Relaxed crystal structures

Fe2(SO4)2(OH)2·7H2O (P1), relaxed in r2SCAN+U+rVV10:
{"group": "P1", "cell": {"a": 7.815, "b": 7.429, "c": 5.932, "alpha": 90.24, "beta": 71.28, "gamma": 90.08}, "sites": [["Fe", "1a", 0.0077, -0.0119, -0.0002], ["Fe", "1a", 0.0094, 0.4918, -0.0002], ["S", "1a", 0.3103, 0.2416, 0.1048], ["S", "1a", -0.3095, 0.7384, -0.0945], ["O", "1a", -0.0767, 0.2402, -0.026], ["O", "1a", 0.0828, 0.7412, 0.0552], ["O", "1a", 0.2442, 0.0758, 0.0123], ["O", "1a", 0.2505, 0.402, -0.0036], ["O", "1a", -0.2309, 0.9037, -0.0224], ["O", "1a", -0.2286, 0.5764, -0.0204], ["O", "1a", 0.5079, 0.2378, 0.022], ["O", "1a", -0.5038, 0.7367, 0.0302], ["O", "1a", 0.2345, 0.2478, 0.3636], ["O", "1a", -0.2684, 0.7368, -0.3554], ["O", "1a", -0.1161, 0.0185, 0.3678], ["O", "1a", -0.0971, 0.4647, 0.3617], ["O", "1a", 0.1139, -0.0483, -0.3556], ["O", "1a", 0.1172, 0.5307, -0.3547], ["O", "1a", -0.3925, 0.2625, 0.5446], ["O", "1a", 0.4655, 0.5711, 0.4679], ["O", "1a", 0.4588, 0.9443, 0.4554], ["H", "1a", -0.2028, 0.241, -0.0183], ["H", "1a", 0.2055, 0.7427, 0.0614], ["H", "1a", -0.1638, -0.0897, 0.4636], ["H", "1a", -0.2157, 0.1048, 0.4105], ["H", "1a", -0.1294, 0.5743, 0.4588], ["H", "1a", -0.2012, 0.3833, 0.4259], ["H", "1a", 0.085, 0.0461, -0.4509], ["H", "1a", 0.12, 0.4244, -0.455], ["H", "1a", 0.2505, -0.0555, -0.421], ["H", "1a", 0.2475, 0.5636, -0.4021], ["H", "1a", -0.4244, 0.2576, 0.7201], ["H", "1a", 0.5395, 0.3658, 0.5098], ["H", "1a", 0.5251, 0.6658, 0.5294], ["H", "1a", 0.4783, 0.6078, 0.305], ["H", "1a", 0.4822, 0.9296, 0.2856], ["H", "1a", 0.4982, 1.0663, 0.4774]]}
